Relaxed structures from a DFT study of these cases:
- MoO2Cl2 adsorbed on Si(100)-(2×1), with one Cl on each dimer atom
- the reaction MoO2Cl2 → MoO2Cl2(Cl)* (in which the surface's Si-Cl bond parts, with what it took from the surface in brackets) on Si(100)-(2×1), with one Cl on each dimer atom
- the reaction Cl* + MoO2Cl2 → MoO2Cl3* (bound by one of its O in the place of that Cl) on Si(100)-(2×1), with one Cl on each dimer atom
- the reaction MoO2Cl2 → MoOCl* + O* + Cl* (in which further bonds part too, opening one of the surface's Si-Si bonds, with one of its O inserted into a bond of the surface) on Si(100)-(2×1), with one Cl on each dimer atom

They can include metastable forms and reference structures, such as a clean host or a free molecule. Learned potentials proposed many of the starting structures, and made any amorphous part.

A slab (Cl10H16MoO2Si56), relaxed in r2SCAN+rVV10 with the first 32 atoms held:
85
Lattice="10.8715 0 0 0 10.8715 0 0 0 30" pbc="T T F"
H 0.805 0.805 6.004
H 6.24 0.804 6
H 1.913 1.913 6.004
H 7.35 1.914 6
H 3.523 3.523 6.004
H 8.958 3.522 6
H 4.63 4.63 6.004
H 10.068 4.632 6
H 0.804 6.24 6
H 6.241 6.241 6.004
H 7.348 7.348 6.004
H 1.914 7.35 6
H 3.522 8.958 6
H 8.959 8.959 6.004
H 4.632 10.068 6
H 10.066 10.066 6.004
Si 0 0 6.927
Si 5.436 0 6.927
Si 2.718 2.718 6.927
Si 8.154 2.718 6.927
Si 0 5.436 6.927
Si 5.436 5.436 6.927
Si 2.718 8.154 6.927
Si 8.154 8.154 6.927
Si 4.077 1.359 8.286
Si 9.513 1.359 8.286
Si 1.359 4.077 8.286
Si 6.795 4.077 8.286
Si 4.077 6.795 8.286
Si 9.513 6.795 8.286
Si 1.359 9.513 8.286
Si 6.795 9.513 8.286
Si 8.132 0.022 9.643
Si 5.458 2.696 9.642
Si 10.85 2.74 9.643
Si 8.176 5.414 9.642
Si 2.696 5.458 9.643
Si 0.022 8.132 9.643
Si 5.414 8.176 9.643
Si 2.74 10.85 9.642
Si 1.358 1.357 10.921
Si 4.077 4.077 10.921
Si 6.797 6.796 10.921
Si 9.513 9.513 10.924
Si 6.795 1.359 11.078
Si 9.512 4.077 11.077
Si 1.359 6.795 11.077
Si 4.077 9.513 11.077
Si 0 0 12.246
Si 2.718 2.716 12.24
Si 5.438 5.436 12.24
Si 8.154 8.154 12.246
Si 5.436 0 12.475
Si 8.154 2.718 12.475
Si -0.001 5.437 12.474
Si 2.717 8.155 12.474
Si 9.578 1.294 13.727
Si 4.01 1.425 13.723
Si 1.424 4.009 13.719
Si 6.729 4.144 13.723
Si 4.145 6.73 13.719
Si 9.448 6.861 13.728
Si 6.861 9.448 13.727
Si 1.293 9.578 13.728
Si 2.214 0.505 14.94
Si 0.504 2.216 14.939
Si 4.933 3.221 14.934
Si 3.221 4.933 14.926
Si 7.649 5.94 14.94
Si 5.938 7.65 14.939
Si 10.369 8.657 14.944
Si 8.658 10.368 14.941
Cl 2.684 5.469 16.845
Cl 2.714 0.01 16.875
Cl 0.009 2.719 16.872
Cl 5.443 2.711 16.862
Cl 8.144 5.441 16.875
Cl 5.434 8.145 16.872
Cl 10.865 8.161 16.878
Cl 8.16 10.865 16.875
Cl 2.788 2.72 19.504
Cl 5.434 5.37 19.498
O 2.282 5.873 20.018
Mo 3.449 4.708 20.327
O 3.575 4.586 21.992

A slab (Cl10H16MoO2Si56), relaxed in r2SCAN+rVV10 with the first 32 atoms held:
85
Lattice="10.8715 0 0 0 10.8715 0 0 0 30" pbc="T T F"
H 0.805 0.805 6.004
H 6.24 0.804 6
H 1.913 1.913 6.004
H 7.35 1.914 6
H 3.523 3.523 6.004
H 8.958 3.522 6
H 4.63 4.63 6.004
H 10.068 4.632 6
H 0.804 6.24 6
H 6.241 6.241 6.004
H 7.348 7.348 6.004
H 1.914 7.35 6
H 3.522 8.958 6
H 8.959 8.959 6.004
H 4.632 10.068 6
H 10.066 10.066 6.004
Si 0 0 6.927
Si 5.436 0 6.927
Si 2.718 2.718 6.927
Si 8.154 2.718 6.927
Si 0 5.436 6.927
Si 5.436 5.436 6.927
Si 2.718 8.154 6.927
Si 8.154 8.154 6.927
Si 4.077 1.359 8.286
Si 9.513 1.359 8.286
Si 1.359 4.077 8.286
Si 6.795 4.077 8.286
Si 4.077 6.795 8.286
Si 9.513 6.795 8.286
Si 1.359 9.513 8.286
Si 6.795 9.513 8.286
Si 8.133 0.021 9.641
Si 5.452 2.702 9.642
Si 10.853 2.741 9.637
Si 8.173 5.419 9.644
Si 2.698 5.46 9.647
Si 0.026 8.132 9.644
Si 5.412 8.172 9.641
Si 2.74 10.843 9.643
Si 1.362 1.359 10.914
Si 4.08 4.085 10.933
Si 6.787 6.795 10.93
Si 9.519 9.516 10.921
Si 6.785 1.354 11.067
Si 9.529 4.089 11.066
Si 1.371 6.807 11.086
Si 4.06 9.486 11.079
Si 0.012 -0.001 12.241
Si 2.716 2.716 12.239
Si 8.155 8.158 12.238
Si 5.427 5.449 12.272
Si 8.159 2.727 12.43
Si 5.417 10.851 12.449
Si 0.018 5.448 12.476
Si 2.719 8.141 12.526
Si 9.567 1.31 13.679
Si 4.002 1.396 13.702
Si 1.44 4.019 13.728
Si 6.758 4.136 13.697
Si 9.45 6.866 13.72
Si 6.834 9.436 13.706
Si 4.135 6.701 13.817
Si 1.289 9.59 13.767
Si 2.178 0.561 14.947
Si 0.459 2.247 14.911
Si 5.005 3.146 14.887
Si 7.673 5.924 14.929
Si 10.288 8.72 14.918
Si 8.595 10.426 14.895
Si 3.279 4.811 14.983
Si 5.973 7.636 14.966
Cl 2.341 7.894 16.154
O 10.537 8.451 16.527
Cl 8.14 0.049 16.839
Cl 5.589 2.601 16.783
Cl 10.77 2.735 16.83
Cl 2.61 0.261 16.949
Cl 8.227 5.458 16.858
Cl 5.647 8.145 16.932
Cl 2.89 4.857 17.007
Mo 0.822 8.104 17.957
O 0.355 6.577 18.39
Cl 2.724 8.33 19.214
Cl 10.596 9.558 19.299

A slab (Cl10H16MoO2Si56), relaxed in r2SCAN+rVV10 with the first 32 atoms held:
85
Lattice="10.8715 0 0 0 10.8715 0 0 0 30" pbc="T T F"
H 0.805 0.805 6.004
H 6.24 0.804 6
H 1.913 1.913 6.004
H 7.35 1.914 6
H 3.523 3.523 6.004
H 8.958 3.522 6
H 4.63 4.63 6.004
H 10.068 4.632 6
H 0.804 6.24 6
H 6.241 6.241 6.004
H 7.348 7.348 6.004
H 1.914 7.35 6
H 3.522 8.958 6
H 8.959 8.959 6.004
H 4.632 10.068 6
H 10.066 10.066 6.004
Si 0 0 6.927
Si 5.436 0 6.927
Si 2.718 2.718 6.927
Si 8.154 2.718 6.927
Si 0 5.436 6.927
Si 5.436 5.436 6.927
Si 2.718 8.154 6.927
Si 8.154 8.154 6.927
Si 4.077 1.359 8.286
Si 9.513 1.359 8.286
Si 1.359 4.077 8.286
Si 6.795 4.077 8.286
Si 4.077 6.795 8.286
Si 9.513 6.795 8.286
Si 1.359 9.513 8.286
Si 6.795 9.513 8.286
Si 8.133 0.022 9.644
Si 5.459 2.695 9.642
Si 10.849 2.74 9.643
Si 8.176 5.414 9.642
Si 2.696 5.458 9.643
Si 0.021 8.133 9.643
Si 5.414 8.176 9.643
Si 2.74 10.849 9.641
Si 1.357 1.356 10.92
Si 4.078 4.076 10.92
Si 6.797 6.796 10.922
Si 9.513 9.513 10.925
Si 6.795 1.359 11.079
Si 9.51 4.077 11.077
Si 1.359 6.796 11.076
Si 4.077 9.515 11.077
Si 0.001 0 12.248
Si 2.718 2.713 12.238
Si 5.44 5.434 12.241
Si 8.154 8.154 12.247
Si 5.436 0.001 12.476
Si 8.153 2.719 12.478
Si 10.869 5.438 12.471
Si 2.717 8.156 12.472
Si 9.579 1.296 13.729
Si 4.01 1.426 13.725
Si 1.421 4.007 13.711
Si 6.728 4.145 13.73
Si 4.148 6.733 13.714
Si 9.446 6.861 13.729
Si 6.859 9.446 13.728
Si 1.294 9.578 13.73
Si 2.216 0.504 14.942
Si 0.507 2.216 14.94
Si 4.929 3.224 14.941
Si 3.217 4.935 14.91
Si 7.652 5.939 14.946
Si 5.938 7.649 14.943
Si 10.368 8.659 14.943
Si 8.656 10.369 14.94
Cl 2.638 5.487 16.815
Cl 2.711 0.014 16.88
Cl 0.025 2.718 16.878
Cl 5.415 2.717 16.875
Cl 8.159 5.437 16.872
Cl 5.419 8.152 16.87
Cl 10.862 8.173 16.882
Cl 8.157 10.869 16.873
O 5.462 5.385 18.932
Cl 3.009 3.472 19.819
Cl 2.971 7.24 19.844
Mo 4.207 5.365 20.043
O 4.92 5.362 21.558

A slab (Cl10H16MoO2Si56), relaxed in r2SCAN+rVV10 with the first 32 atoms held:
85
Lattice="10.8715 0 0 0 10.8715 0 0 0 30" pbc="T T F"
H 0.805 0.805 6.004
H 6.24 0.804 6
H 1.913 1.913 6.004
H 7.35 1.914 6
H 3.523 3.523 6.004
H 8.958 3.522 6
H 4.63 4.63 6.004
H 10.068 4.632 6
H 0.804 6.24 6
H 6.241 6.241 6.004
H 7.348 7.348 6.004
H 1.914 7.35 6
H 3.522 8.958 6
H 8.959 8.959 6.004
H 4.632 10.068 6
H 10.066 10.066 6.004
Si 0 0 6.927
Si 5.436 0 6.927
Si 2.718 2.718 6.927
Si 8.154 2.718 6.927
Si 0 5.436 6.927
Si 5.436 5.436 6.927
Si 2.718 8.154 6.927
Si 8.154 8.154 6.927
Si 4.077 1.359 8.286
Si 9.513 1.359 8.286
Si 1.359 4.077 8.286
Si 6.795 4.077 8.286
Si 4.077 6.795 8.286
Si 9.513 6.795 8.286
Si 1.359 9.513 8.286
Si 6.795 9.513 8.286
Si 8.135 0.018 9.644
Si 5.455 2.696 9.637
Si 10.855 2.734 9.643
Si 8.175 5.415 9.641
Si 2.696 5.464 9.643
Si 0.024 8.136 9.642
Si 5.411 8.176 9.644
Si 2.739 10.847 9.647
Si 1.356 1.35 10.934
Si 4.074 4.077 10.914
Si 6.789 6.792 10.921
Si 9.52 9.512 10.93
Si 6.779 1.347 11.066
Si 9.523 4.082 11.067
Si 1.376 6.822 11.079
Si 4.066 9.501 11.086
Si 2.72 2.72 12.239
Si 5.423 5.437 12.242
Si 8.152 8.149 12.238
Si 0.01 10.858 12.273
Si 8.149 2.71 12.43
Si 0.019 5.457 12.449
Si 2.718 8.167 12.526
Si 5.418 10.859 12.476
Si 9.55 1.3 13.697
Si 3.997 1.418 13.727
Si 1.434 4.04 13.703
Si 6.741 4.127 13.679
Si 9.473 6.872 13.706
Si 6.858 9.443 13.721
Si 4.147 6.718 13.768
Si 1.302 9.606 13.818
Si 0.432 2.289 14.887
Si 4.978 3.188 14.911
Si 3.259 4.874 14.947
Si 7.713 5.882 14.895
Si 6.02 7.588 14.919
Si 8.635 10.384 14.93
Si 2.159 0.625 14.983
Si 10.334 8.671 14.967
Cl 3.094 8.412 16.16
O 5.772 7.856 16.528
Cl 5.539 2.7 16.829
Cl 10.72 2.832 16.784
Cl 8.169 5.386 16.838
Cl 2.827 5.171 16.949
Cl 10.658 8.162 16.933
Cl 8.082 10.848 16.859
Cl 2.55 0.579 17.006
Mo 4.617 8.201 17.96
O 5.079 9.73 18.391
Cl 2.716 7.964 19.219
Cl 5.721 6.749 19.3

A slab (Cl10H16MoO2Si56), relaxed in r2SCAN+rVV10 with the first 32 atoms held:
85
Lattice="10.8715 0 0 0 10.8715 0 0 0 30" pbc="T T F"
H 0.805 0.805 6.004
H 6.24 0.804 6
H 1.913 1.913 6.004
H 7.35 1.914 6
H 3.523 3.523 6.004
H 8.958 3.522 6
H 4.63 4.63 6.004
H 10.068 4.632 6
H 0.804 6.24 6
H 6.241 6.241 6.004
H 7.348 7.348 6.004
H 1.914 7.35 6
H 3.522 8.958 6
H 8.959 8.959 6.004
H 4.632 10.068 6
H 10.066 10.066 6.004
Si 0 0 6.927
Si 5.436 0 6.927
Si 2.718 2.718 6.927
Si 8.154 2.718 6.927
Si 0 5.436 6.927
Si 5.436 5.436 6.927
Si 2.718 8.154 6.927
Si 8.154 8.154 6.927
Si 4.077 1.359 8.286
Si 9.513 1.359 8.286
Si 1.359 4.077 8.286
Si 6.795 4.077 8.286
Si 4.077 6.795 8.286
Si 9.513 6.795 8.286
Si 1.359 9.513 8.286
Si 6.795 9.513 8.286
Si 8.132 0.022 9.643
Si 5.458 2.696 9.642
Si 10.85 2.74 9.643
Si 8.176 5.414 9.642
Si 2.696 5.458 9.643
Si 0.022 8.132 9.642
Si 5.414 8.176 9.643
Si 2.74 10.85 9.643
Si 1.359 1.359 10.923
Si 4.077 4.077 10.922
Si 6.797 6.795 10.921
Si 9.513 9.512 10.922
Si 6.794 1.359 11.078
Si 9.512 4.077 11.077
Si 1.359 6.795 11.077
Si 4.077 9.514 11.077
Si 2.719 2.718 12.245
Si 5.439 5.435 12.241
Si 8.153 8.154 12.245
Si 0.001 10.87 12.243
Si 5.435 0.001 12.476
Si 8.152 2.718 12.474
Si 10.87 5.437 12.473
Si 2.717 8.155 12.472
Si 9.576 1.291 13.721
Si 4.011 1.425 13.728
Si 1.421 4.011 13.722
Si 6.729 4.143 13.727
Si 4.146 6.731 13.716
Si 9.446 6.861 13.726
Si 6.859 9.446 13.726
Si 1.293 9.578 13.727
Si 2.212 0.504 14.939
Si 0.5 2.213 14.931
Si 4.93 3.224 14.941
Si 3.221 4.936 14.924
Si 7.65 5.94 14.94
Si 5.938 7.65 14.941
Si 10.367 8.657 14.941
Si 8.656 10.368 14.938
Cl 2.703 0.008 16.876
Cl 8.157 -0.001 16.871
Cl 5.419 2.739 16.88
Cl 10.86 2.719 16.86
Cl 8.148 5.442 16.874
Cl 2.733 5.488 16.851
Cl 5.438 8.144 16.873
Cl 10.861 8.156 16.875
Cl 0.002 5.337 19.414
Cl 2.649 2.694 19.517
O 3.109 5.833 20.138
Mo 1.934 4.656 20.352
O 1.71 4.497 22.004

A slab (Cl10H16MoO2Si56), relaxed in r2SCAN+rVV10 with the first 32 atoms held:
85
Lattice="10.8715 0 0 0 10.8715 0 0 0 30" pbc="T T F"
H 0.805 0.805 6.004
H 6.24 0.804 6
H 1.913 1.913 6.004
H 7.35 1.914 6
H 3.523 3.523 6.004
H 8.958 3.522 6
H 4.63 4.63 6.004
H 10.068 4.632 6
H 0.804 6.24 6
H 6.241 6.241 6.004
H 7.348 7.348 6.004
H 1.914 7.35 6
H 3.522 8.958 6
H 8.959 8.959 6.004
H 4.632 10.068 6
H 10.066 10.066 6.004
Si 0 0 6.927
Si 5.436 0 6.927
Si 2.718 2.718 6.927
Si 8.154 2.718 6.927
Si 0 5.436 6.927
Si 5.436 5.436 6.927
Si 2.718 8.154 6.927
Si 8.154 8.154 6.927
Si 4.077 1.359 8.286
Si 9.513 1.359 8.286
Si 1.359 4.077 8.286
Si 6.795 4.077 8.286
Si 4.077 6.795 8.286
Si 9.513 6.795 8.286
Si 1.359 9.513 8.286
Si 6.795 9.513 8.286
Si 8.12 0.028 9.63
Si 10.863 2.736 9.637
Si 2.713 5.442 9.649
Si 8.155 5.422 9.645
Si 0.028 8.123 9.644
Si 5.421 8.164 9.64
Si 2.737 10.859 9.626
Si 5.453 2.715 9.674
Si 1.391 1.375 10.927
Si 9.502 9.517 10.889
Si 4.098 4.122 10.998
Si 9.495 4.061 11.036
Si 6.772 6.787 10.962
Si 4.084 9.527 11.032
Si 6.813 1.368 11.085
Si 1.373 6.766 11.072
Si 10.843 0.023 12.186
Si 8.171 8.149 12.232
Si 2.773 2.693 12.295
Si 10.851 5.388 12.43
Si 5.473 5.455 12.392
Si 2.703 8.207 12.414
Si 5.434 10.858 12.446
Si 8.154 2.751 12.477
Si 1.219 9.554 13.616
Si 9.572 1.285 13.699
Si 1.299 3.873 13.695
Si 9.438 6.803 13.689
Si 6.862 9.445 13.703
Si 4.035 1.336 13.768
Si 6.651 3.988 13.822
Si 4.066 6.865 13.78
Si 2.898 5.139 14.766
Si 2.231 0.338 14.884
Si 7.704 5.803 14.917
Si 10.344 8.61 14.869
Si 8.692 10.346 14.89
Si 0.503 2.069 15.007
Si 6.137 7.655 15.036
O 4.213 4.307 15.174
Si 4.956 2.838 15.334
Cl 2.884 10.051 16.507
Cl 6.513 2.42 16.634
Cl 2.146 5.991 16.596
Cl 8.356 5.472 16.846
Mo 4.403 7.03 16.798
Cl 3.428 2.337 16.887
Cl 10.805 2.686 16.881
Cl 10.727 8.261 16.864
Cl 8.522 10.806 16.889
Cl 6.269 8.568 17.097
O 5.188 5.665 17.255
Cl 3.636 7.944 18.763

A slab (Cl10H16MoO2Si56), relaxed in r2SCAN+rVV10 with the first 32 atoms held:
85
Lattice="10.8715 0 0 0 10.8715 0 0 0 30" pbc="T T F"
H 0.805 0.805 6.004
H 6.24 0.804 6
H 1.913 1.913 6.004
H 7.35 1.914 6
H 3.523 3.523 6.004
H 8.958 3.522 6
H 4.63 4.63 6.004
H 10.068 4.632 6
H 0.804 6.24 6
H 6.241 6.241 6.004
H 7.348 7.348 6.004
H 1.914 7.35 6
H 3.522 8.958 6
H 8.959 8.959 6.004
H 4.632 10.068 6
H 10.066 10.066 6.004
Si 0 0 6.927
Si 5.436 0 6.927
Si 2.718 2.718 6.927
Si 8.154 2.718 6.927
Si 0 5.436 6.927
Si 5.436 5.436 6.927
Si 2.718 8.154 6.927
Si 8.154 8.154 6.927
Si 4.077 1.359 8.286
Si 9.513 1.359 8.286
Si 1.359 4.077 8.286
Si 6.795 4.077 8.286
Si 4.077 6.795 8.286
Si 9.513 6.795 8.286
Si 1.359 9.513 8.286
Si 6.795 9.513 8.286
Si 8.129 0.026 9.641
Si 5.458 2.696 9.647
Si 10.854 2.738 9.636
Si 8.169 5.418 9.642
Si 2.699 5.457 9.641
Si 0.019 8.134 9.643
Si 5.417 8.169 9.641
Si 2.738 10.854 9.64
Si 1.359 1.364 10.924
Si 4.077 4.079 10.928
Si 6.783 6.786 10.939
Si 9.506 9.517 10.92
Si 6.794 1.359 11.085
Si 9.511 4.073 11.057
Si 1.364 6.795 11.073
Si 4.085 9.518 11.061
Si 10.865 0.006 12.24
Si 2.718 2.722 12.249
Si 8.14 8.166 12.243
Si 5.428 5.42 12.277
Si 10.86 5.438 12.449
Si 8.165 2.721 12.467
Si 2.72 8.171 12.454
Si 5.432 10.866 12.477
Si 9.575 1.292 13.73
Si 3.997 1.416 13.717
Si 1.373 3.981 13.707
Si 6.761 4.14 13.738
Si 4.16 6.78 13.724
Si 9.448 6.868 13.697
Si 6.852 9.447 13.749
Si 1.298 9.587 13.708
Si 2.213 0.494 14.95
Si 2.99 5.148 14.921
Si 7.688 5.942 14.941
Si 10.373 8.662 14.904
Si 8.67 10.355 14.937
Si 0.491 2.193 14.963
Si 5.164 2.99 15.006
Si 5.96 7.641 14.975
O 4.086 4.122 15.673
Cl 5.965 2.033 16.61
Cl 8.372 5.452 16.813
Cl 2.091 5.855 16.762
Cl 10.802 2.702 16.872
Cl 5.414 8.126 16.899
Cl 10.798 8.278 16.88
Cl 8.339 10.684 16.938
Cl 2.729 10.796 16.851
Mo 3.486 4.406 18.084
O 2.889 2.871 18.216
Cl 5.637 4.83 18.665
Cl 2.636 5.453 19.951
